Relaxed surfaces of CuNbMo2S6 (Pnma)

Miller indices refer to the conventional cell with roughly a = 13.1 Å, b = 9.8 Å, c = 5.6 Å. A slab's termination, or an adsorbate's site, needn't be the most stable one. Unless it was free, the lattice is the bulk crystal's, which may come from another functional.

A (100) slab (4 Cu, 8 Mo, 4 Nb and 24 S atoms), relaxed in r2SCAN+rVV10:
40
Lattice="5.6096 0 0 0 9.7365 0 0 0 26.7532" pbc="T T F"
Cu 0.43 2.434 7.529
S 5.076 0.719 8.564
S 2.391 2.434 8.577
S 5.076 4.15 8.564
S 2.287 5.675 8.606
S 5.144 7.302 8.622
S 2.287 8.93 8.606
Mo 3.249 0.789 10.138
Mo 3.249 4.079 10.138
Nb 0.41 2.434 10.172
Mo 0.442 5.68 10.159
Nb 3.24 7.302 10.167
Mo 0.442 8.924 10.159
S 5.088 0.784 11.706
S 2.342 2.434 11.664
S 5.088 4.085 11.706
S 2.27 5.598 11.735
S 5.201 7.302 11.743
S 2.27 9.006 11.735
Cu 3.232 7.302 12.921
Cu 2.377 2.434 13.832
S 3.339 0.73 15.018
S 0.408 2.434 15.01
S 3.339 4.138 15.018
S 0.522 5.652 15.048
S 0.522 8.953 15.048
S 3.268 7.302 15.089
Mo 5.167 0.812 16.594
Nb 2.369 2.434 16.586
Mo 5.167 4.056 16.594
Mo 2.361 5.658 16.615
Nb 5.2 7.302 16.582
Mo 2.361 8.947 16.615
S 3.323 0.806 18.147
S 0.466 2.434 18.131
S 3.323 4.062 18.147
S 0.534 5.587 18.189
S 3.218 7.302 18.176
S 0.534 9.018 18.189
Cu 5.179 7.302 19.224

A (100) slab (8 Cu, 16 Mo, 8 Nb and 48 S atoms), relaxed in r2SCAN+rVV10 with the first 42 atoms held:
80
Lattice="5.6096 0 0 0 9.7365 0 0 0 39.6217" pbc="T T F"
Cu 3.248 7.302 12.929
Cu 2.362 2.434 13.824
S 3.33 0.722 15.002
S 0.401 2.434 15.016
S 3.33 4.146 15.002
S 0.507 5.67 15.045
S 0.507 8.935 15.045
S 3.267 7.302 15.097
Mo 5.15 0.79 16.582
Nb 2.387 2.434 16.57
Mo 5.15 4.079 16.582
Mo 2.346 5.658 16.606
Nb 5.192 7.302 16.618
Mo 2.346 8.947 16.606
S 3.312 0.802 18.142
S 0.463 2.434 18.091
S 3.312 4.066 18.142
S 0.525 5.59 18.186
S 3.206 7.302 18.172
S 0.525 9.015 18.186
Cu 5.166 7.302 19.363
Cu 0.443 2.434 20.259
S 5.084 0.722 21.436
S 2.404 2.434 21.45
S 5.084 4.146 21.436
S 2.297 5.67 21.479
S 5.147 7.302 21.531
S 2.297 8.935 21.479
Mo 3.264 0.79 23.016
Nb 0.418 2.434 23.004
Mo 3.264 4.079 23.016
Mo 0.459 5.658 23.04
Mo 0.459 8.947 23.04
Nb 3.222 7.302 23.052
S 2.342 2.434 24.525
S 5.102 0.802 24.577
S 5.102 4.066 24.577
S 2.28 5.59 24.62
S 5.208 7.302 24.606
S 2.28 9.015 24.62
Cu 3.248 7.302 25.797
Cu 2.362 2.434 26.693
Cu 0.432 2.434 7.528
S 5.077 0.717 8.564
S 2.393 2.434 8.578
S 5.077 4.152 8.564
S 2.289 5.675 8.607
S 5.146 7.302 8.623
S 2.289 8.929 8.607
Mo 3.251 0.788 10.138
Mo 3.251 4.08 10.138
Nb 0.409 2.434 10.169
Mo 0.445 5.68 10.16
Nb 3.243 7.302 10.168
Mo 0.445 8.924 10.16
S 5.09 0.785 11.706
S 2.34 2.434 11.66
S 5.09 4.084 11.706
S 2.273 5.6 11.737
S 5.205 7.302 11.744
S 2.273 9.004 11.737
S 3.336 0.732 27.885
S 0.405 2.434 27.878
S 3.336 4.136 27.885
S 0.52 5.653 27.916
S 0.52 8.952 27.916
S 3.269 7.302 27.962
Mo 5.165 0.812 29.462
Nb 2.366 2.434 29.453
Mo 5.165 4.056 29.462
Mo 2.359 5.656 29.483
Nb 5.201 7.302 29.453
Mo 2.359 8.948 29.483
S 3.321 0.807 31.015
S 0.463 2.434 30.999
S 3.321 4.061 31.015
S 3.216 7.302 31.044
S 0.533 5.585 31.058
S 0.533 9.02 31.058
Cu 5.178 7.302 32.094
